Relaxed point defects in Ti2ZnN (Cmcm)

Each is one defect in a periodic cell, named by the atoms that it adds and removes. Nearby atoms may have rearranged, and its site needn't be the most stable one. Unless it was free, the lattice is the bulk crystal's, which may come from another functional.

One interstitial F atom (FN18Ti36Zn18), relaxed in r2SCAN with the lattice free:
73
Lattice="9.0091 0 0 -13.5136 -8.1366 0 0 0 -12.4469" pbc="T T T"
Ti -7.507 -6.329 -11.418
Ti -4.505 -6.319 -11.422
Ti -1.501 -6.319 -11.422
N -6.007 -4.899 -11.41
N -3.003 -4.896 -11.41
N 0.001 -4.899 -11.41
Ti -4.501 -3.444 -11.411
Ti -1.505 -3.444 -11.411
Ti 1.502 -3.449 -11.408
Zn 1.502 -0.648 -11.402
Zn 4.475 -0.647 -11.394
Zn 7.538 -0.647 -11.394
Zn -12.012 -7.475 -9.34
Zn -9.015 -7.47 -9.34
Zn -6 -7.47 -9.34
Ti -6.001 -4.705 -9.34
Ti -3.003 -4.704 -9.34
Ti -0.004 -4.705 -9.34
N -4.503 -3.252 -9.34
N -1.503 -3.252 -9.34
N 1.502 -3.257 -9.34
Ti -3.003 -1.82 -9.34
Ti 0.001 -1.831 -9.34
Ti 3.002 -1.831 -9.34
Ti -7.507 -6.329 -7.263
Ti -4.505 -6.319 -7.258
Ti -1.501 -6.319 -7.258
N -6.007 -4.899 -7.271
N -3.003 -4.896 -7.271
N 0.001 -4.899 -7.271
Ti -4.501 -3.444 -7.269
Ti -1.505 -3.444 -7.269
Ti 1.502 -3.449 -7.272
Zn 1.502 -0.648 -7.278
Zn 4.475 -0.647 -7.286
Zn 7.538 -0.647 -7.286
Ti -3.003 -1.81 -5.325
Ti 0.01 -1.835 -5.266
Ti 2.993 -1.835 -5.266
Zn -12.012 -7.479 -5.185
Zn -8.974 -7.496 -5.186
Zn -6.04 -7.496 -5.186
Ti -6.007 -4.706 -5.201
Ti -3.003 -4.702 -5.196
Ti 0.001 -4.706 -5.201
N 1.502 -3.266 -5.2
N -4.5 -3.244 -5.193
N -1.506 -3.244 -5.193
Ti -7.507 -6.311 -3.117
Ti -4.489 -6.259 -3.117
Ti -1.517 -6.259 -3.117
N -6.033 -4.895 -3.117
N 0.028 -4.895 -3.117
N -3.003 -4.828 -3.117
Ti -4.559 -3.448 -3.117
Ti -1.447 -3.448 -3.117
Ti 1.502 -3.431 -3.117
F -3.003 -2.064 -3.117
Zn 1.502 -0.653 -3.117
Zn 4.041 -0.577 -3.117
Zn 7.971 -0.577 -3.117
Zn -12.012 -7.479 -1.049
Zn -8.974 -7.496 -1.048
Zn -6.04 -7.496 -1.048
Ti -6.007 -4.706 -1.033
Ti -3.003 -4.702 -1.037
Ti 0.001 -4.706 -1.033
N 1.502 -3.266 -1.034
N -4.5 -3.244 -1.04
N -1.506 -3.244 -1.04
Ti 0.01 -1.835 -0.967
Ti 2.993 -1.835 -0.967
Ti -3.003 -1.81 -0.908
